Relaxed structures from a DFT study of these cases:
- the Σ7 (321)[-111] symmetric tilt grain boundary in bcc Mo; pulled along its normal at 0 K with the lateral lattice held, 30-site bicrystal 2.7 Å across at its narrowest with boundaries 13 Å apart
- a perfect crystal of bcc Mo; pulled normal to (321) at 0 K with the lateral lattice held and no shear, in its smallest cell

They can include metastable forms, forms that only their symmetry keeps from distorting, and reference structures, such as a clean host or a free molecule. Many lattices were held, and may come from another functional. Learned potentials proposed many of the starting structures, and made any amorphous part.

A periodic cell (1 Mo atom), relaxed in RPBE with the lattice held, which leaves a tensile stress of 10.7 GPa along z:
1
Lattice="-0.9172 2.4513 0.8746 0.9172 0.4903 2.6239 2.7516 0 0" pbc="T T T"
Mo 0 0 0

A periodic cell (1 Mo atom), relaxed in RPBE with the lattice held, which leaves a tensile stress of 19.0 GPa along z:
1
Lattice="-0.9172 2.4513 0.9001 0.9172 0.4903 2.7003 2.7516 0 0" pbc="T T T"
Mo 0 0 0

A periodic cell (1 Mo atom), relaxed in RPBE with the lattice held, which leaves a tensile stress of 25.4 GPa along z:
1
Lattice="-0.9172 2.4513 0.9256 0.9172 0.4903 2.7767 2.7516 0 0" pbc="T T T"
Mo 0 0 0

A periodic cell (1 Mo atom), relaxed in RPBE with the lattice held, which leaves a tensile stress of 30.3 GPa along z:
1
Lattice="-0.9172 2.4513 0.9511 0.9172 0.4903 2.8532 2.7516 0 0" pbc="T T T"
Mo 0 0 0

A periodic cell (1 Mo atom), relaxed in RPBE with the lattice held, which leaves a tensile stress of 33.6 GPa along z:
1
Lattice="-0.9172 2.4513 0.9765 0.9172 0.4903 2.9296 2.7516 0 0" pbc="T T T"
Mo 0 0 0

A periodic cell (1 Mo atom), relaxed in RPBE with the lattice held, which leaves a tensile stress of 36.0 GPa along z:
1
Lattice="-0.9172 2.4513 1.002 0.9172 0.4903 3.006 2.7516 0 0" pbc="T T T"
Mo 0 0 0

A periodic cell (1 Mo atom), relaxed in RPBE with the lattice held, which leaves a tensile stress of 37.7 GPa along z:
1
Lattice="-0.9172 2.4513 1.0275 0.9172 0.4903 3.0824 2.7516 0 0" pbc="T T T"
Mo 0 0 0

A periodic cell (1 Mo atom), relaxed in RPBE with the lattice held, which leaves a tensile stress of 38.9 GPa along z:
1
Lattice="-0.9172 2.4513 1.053 0.9172 0.4903 3.1589 2.7516 0 0" pbc="T T T"
Mo 0 0 0

A periodic cell (1 Mo atom), relaxed in RPBE with the lattice held, which leaves a tensile stress of 39.6 GPa along z:
1
Lattice="-0.9172 2.4513 1.0784 0.9172 0.4903 3.2353 2.7516 0 0" pbc="T T T"
Mo 0 0 0

A periodic cell (1 Mo atom), relaxed in RPBE with the lattice held, which leaves a tensile stress of 39.9 GPa along z:
1
Lattice="-0.9172 2.4513 1.1039 0.9172 0.4903 3.3117 2.7516 0 0" pbc="T T T"
Mo 0 0 0

A periodic cell (1 Mo atom), relaxed in RPBE with the lattice held, which leaves a tensile stress of 40.0 GPa along z:
1
Lattice="-0.9172 2.4513 1.1294 0.9172 0.4903 3.3881 2.7516 0 0" pbc="T T T"
Mo 0 0 0

A periodic cell (1 Mo atom), relaxed in RPBE with the lattice held, which leaves a tensile stress of 39.7 GPa along z:
1
Lattice="-0.9172 2.4513 1.1548 0.9172 0.4903 3.4645 2.7516 0 0" pbc="T T T"
Mo 0 0 0

A periodic cell (1 Mo atom), relaxed in RPBE with the lattice held, which leaves a tensile stress of 39.3 GPa along z:
1
Lattice="-0.9172 2.4513 1.1803 0.9172 0.4903 3.541 2.7516 0 0" pbc="T T T"
Mo 0 0 0

A periodic cell (1 Mo atom), relaxed in RPBE with the lattice held, which leaves a tensile stress of 38.6 GPa along z:
1
Lattice="-0.9172 2.4513 1.2058 0.9172 0.4903 3.6174 2.7516 0 0" pbc="T T T"
Mo 0 0 0

A periodic cell (1 Mo atom), relaxed in RPBE with the lattice held, which leaves a tensile stress of 39.9 GPa along z:
1
Lattice="-0.9172 2.4513 1.1357 0.9172 0.4903 3.4072 2.7516 0 0" pbc="T T T"
Mo 0 0 0
